Relaxed surfaces of HgIn4P4S (R3m)

Miller indices refer to the conventional cell with roughly a = 4.2 Å, c = 51.6 Å. A slab's termination, or an adsorbate's site, needn't be the most stable one. Unless it was free, the lattice is the bulk crystal's, which may come from another functional.

A (11-20) slab (5 Hg, 20 In, 20 P and 5 S atoms), relaxed in r2SCAN:
50
Lattice="7.2323 0 0 2.4108 17.0957 0 0 0 22.6911" pbc="T T F"
P 7.318 2.515 6.919
P 2.492 9.32 6.949
P 7.334 12.718 6.932
P 4.902 5.93 6.954
S 4.62 15.938 7.096
In 5.105 3.504 7.59
In 2.682 6.898 7.6
In 7.504 10.287 7.596
In 5.119 13.632 7.619
Hg 7.124 0.244 7.725
Hg 5.831 17.015 9.049
P 3.545 2.383 9.24
In 1.129 3.236 9.159
In 5.946 6.638 9.191
In 3.531 10.038 9.189
In 8.361 13.435 9.173
P 1.133 5.804 9.259
P 5.949 9.205 9.263
P 3.538 12.598 9.272
S 8.279 15.925 9.343
P 7.208 2.454 11.346
In 4.754 3.2 11.346
P 4.782 5.797 11.346
In 2.357 6.644 11.346
P 2.367 9.22 11.346
In 7.172 10.066 11.346
P 7.195 12.643 11.346
In 4.756 13.455 11.346
S 4.769 15.948 11.346
Hg 2.428 17.079 11.346
S 8.279 15.925 13.348
P 1.133 5.804 13.432
P 5.949 9.205 13.428
P 3.538 12.598 13.419
P 3.545 2.383 13.451
In 1.129 3.236 13.532
In 5.946 6.638 13.5
In 3.531 10.038 13.502
In 8.361 13.435 13.518
Hg 5.831 17.015 13.642
Hg 7.124 0.244 14.966
In 5.105 3.504 15.101
In 2.682 6.898 15.091
In 7.504 10.287 15.095
In 5.119 13.632 15.073
S 4.62 15.938 15.595
P 4.902 5.93 15.738
P 2.492 9.32 15.742
P 7.318 2.515 15.772
P 7.334 12.718 15.759

A (0 1 -1 20) slab (5 Hg, 20 In, 20 P and 5 S atoms), relaxed in r2SCAN with the first 10 atoms held:
50
Lattice="4.1756 0 0 0 29.554 0 0 0 22.9017" pbc="T T F"
P 0 1.49 11.443
In 2.088 2.963 11.437
P 0 7.397 11.437
In 2.088 8.859 11.415
S 0 13.248 11.354
In 2.088 20.703 11.447
P 0 25.138 11.449
In 2.088 26.611 11.443
Hg 2.088 14.864 11.548
P 0 19.239 11.467
P 0 7.236 7.036
S 0 19.019 6.969
P 0 1.348 7.056
P 0 13.224 7.106
P 0 24.971 7.075
In 2.088 2.575 7.695
In 2.088 8.477 7.677
Hg 2.088 20.326 7.671
In 2.088 26.194 7.71
In 2.088 14.441 7.815
In 0 11.841 9.239
In 0 0.033 9.278
In 0 5.95 9.261
Hg 0 18.081 9.289
P 2.088 22.158 9.345
In 0 23.633 9.288
P 2.088 4.483 9.367
P 2.088 10.366 9.355
S 2.088 16.305 9.362
P 2.088 28.123 9.361
S 2.088 10.402 13.393
In 0 5.89 13.513
P 2.088 22.227 13.533
P 2.088 28.125 13.528
In 0 0.035 13.599
P 2.088 4.449 13.552
P 2.088 16.292 13.572
In 0 17.776 13.594
In 0 23.701 13.612
Hg 0 12.172 13.722
Hg 2.088 8.52 14.991
In 2.088 2.541 15.222
In 2.088 20.318 15.184
In 2.088 26.227 15.205
In 2.088 14.434 15.275
S 0 7.27 15.632
P 0 1.315 15.848
P 0 19.073 15.823
P 0 24.998 15.847
P 0 13.178 15.976

A (11-23) slab (10 Hg, 40 In, 40 P and 10 S atoms), relaxed in r2SCAN with the first 40 atoms held:
100
Lattice="14.4646 0 0 -1.2054 17.2227 0 0 0 24.7019" pbc="T T F"
P 6.027 8.956 10.367
P 13.259 8.956 10.367
In 3.616 9.797 10.469
In 10.848 9.797 10.469
P 3.616 12.343 10.78
P 10.848 12.343 10.78
In 1.205 13.164 10.88
In 8.438 13.164 10.88
S 1.205 15.635 11.182
S 8.438 15.635 11.182
Hg 6.027 16.72 11.315
Hg 13.259 16.72 11.315
P 0 1.944 11.614
P 7.232 1.944 11.614
In 4.822 2.768 11.714
In 12.054 2.768 11.714
P 4.822 5.317 12.025
P 12.054 5.317 12.025
In 2.411 6.157 12.128
In 9.643 6.157 12.128
P 2.411 8.702 12.439
P 9.643 8.702 12.439
In 0 9.544 12.542
In 7.232 9.544 12.542
P 0 12.09 12.853
P 7.232 12.09 12.853
In 4.822 12.911 12.953
In 12.054 12.911 12.953
S 4.822 15.382 13.255
S 12.054 15.382 13.255
Hg 2.411 16.467 13.387
Hg 9.643 16.467 13.387
P 3.616 1.691 13.686
P 10.848 1.691 13.686
In 1.205 2.515 13.787
In 8.438 2.515 13.787
P 1.205 5.064 14.098
P 8.438 5.064 14.098
In 6.027 5.904 14.2
In 13.259 5.904 14.2
P 7.31 2.255 7.25
P 0.151 2.555 7.245
P 4.967 5.968 7.684
P 12.183 6.044 7.677
In 5.332 3.472 7.904
Hg 14.016 0.38 7.953
In 12.422 3.582 7.961
P 2.615 9.321 8.13
P 9.828 9.332 8.143
In 2.77 6.832 8.461
In 9.927 6.837 8.482
P 0.304 12.68 8.474
P 7.47 12.715 8.538
In 0.4 10.172 8.854
In 7.61 10.221 8.873
S 4.994 15.887 8.947
S 11.86 15.704 9.085
In 12.528 13.289 9.214
In 5.23 13.5 9.275
In 8.244 2.925 9.414
P 3.637 2.232 9.484
P 10.81 2.346 9.483
In 1.213 3.002 9.592
Hg 2.915 17.062 9.593
Hg 9.64 17.186 9.705
P 8.423 5.5 9.978
P 1.183 5.551 9.953
In 6.02 6.396 9.981
In 13.236 6.41 9.996
P 6.012 8.455 14.496
P 13.234 8.455 14.495
In 3.592 9.284 14.679
In 10.812 9.273 14.682
P 3.618 11.83 14.911
P 10.844 11.849 14.931
In 8.386 12.627 15.072
In 1.22 12.735 15.064
S 8.279 15.172 15.275
S 1.295 15.172 15.351
Hg -0.776 16.529 15.38
In 5.165 2.648 15.46
In 12.405 2.616 15.451
In 2.761 5.961 15.861
In 9.981 5.96 15.869
P 0.161 1.638 15.975
P 7.397 1.682 15.999
Hg 5.515 16.597 16.165
In 0.365 9.3 16.256
In 7.567 9.323 16.282
P 12.214 4.947 16.355
P 4.986 4.975 16.368
Hg 10.221 15.118 16.58
In 12.538 12.543 16.68
In 5.224 12.747 16.65
P 2.566 8.272 16.808
P 9.784 8.285 16.815
P 0.283 11.621 17.212
P 7.409 11.66 17.216
S 12.252 14.787 17.638
S 4.621 14.85 17.558

A (10-11) slab (6 Hg, 24 In, 24 P and 6 S atoms), relaxed in r2SCAN with the first 24 atoms held:
60
Lattice="8.3511 0 0 -2.0878 17.1381 0 0 0 25.1616" pbc="T T F"
P 2.088 9.339 10.777
P 6.263 9.339 10.777
In 2.088 6.781 10.958
In 6.263 6.781 10.958
S 0 16.136 11.506
S 4.176 16.136 11.506
In 0 13.653 11.681
In 4.176 13.653 11.681
P 0 6.021 12.219
P 4.176 6.021 12.219
In 0 3.46 12.4
In 4.176 3.46 12.4
P 2.088 12.912 12.942
P 6.263 12.912 12.942
In 2.088 10.354 13.122
In 6.263 10.354 13.122
P 2.088 2.716 13.661
P 6.263 2.716 13.661
Hg 2.088 0.258 13.834
Hg 6.263 0.258 13.834
P 0 9.593 14.384
P 4.176 9.593 14.384
In 0 7.036 14.565
In 4.176 7.036 14.565
P 3.861 8.997 7.069
In 1.43 8.429 7.691
S 2.053 16.011 7.707
S 6.248 16.008 7.695
In 4.448 6.725 7.943
P 2.115 5.901 8.448
P 6.69 5.886 8.53
In 2.107 13.821 8.506
In 6.26 13.82 8.501
In 1.978 3.513 9.22
In 6.202 3.559 9.237
P 0.003 12.615 9.263
P 4.182 12.613 9.288
In 4.173 10.006 9.416
In -0.045 10.033 9.481
P -0.076 2.35 10.027
P 4.111 2.403 9.991
Hg 6.271 16.945 10.008
Hg 2.108 16.982 10.008
S 6.266 16.116 15.059
S 2.085 16.17 15.061
In 6.267 13.436 15.517
In 2.086 13.582 15.5
P 6.264 6.498 15.907
In 6.263 3.982 16.04
P 2.088 6.797 16.038
In 2.08 3.896 16.26
Hg 0.005 0.975 16.458
Hg 4.166 1.01 16.495
In 0.501 10.474 16.648
In 3.679 10.475 16.649
P 0.03 12.944 16.915
P 4.148 12.946 16.911
P -0.059 3.144 17.426
P 4.225 3.183 17.443
P 2.09 8.554 17.509
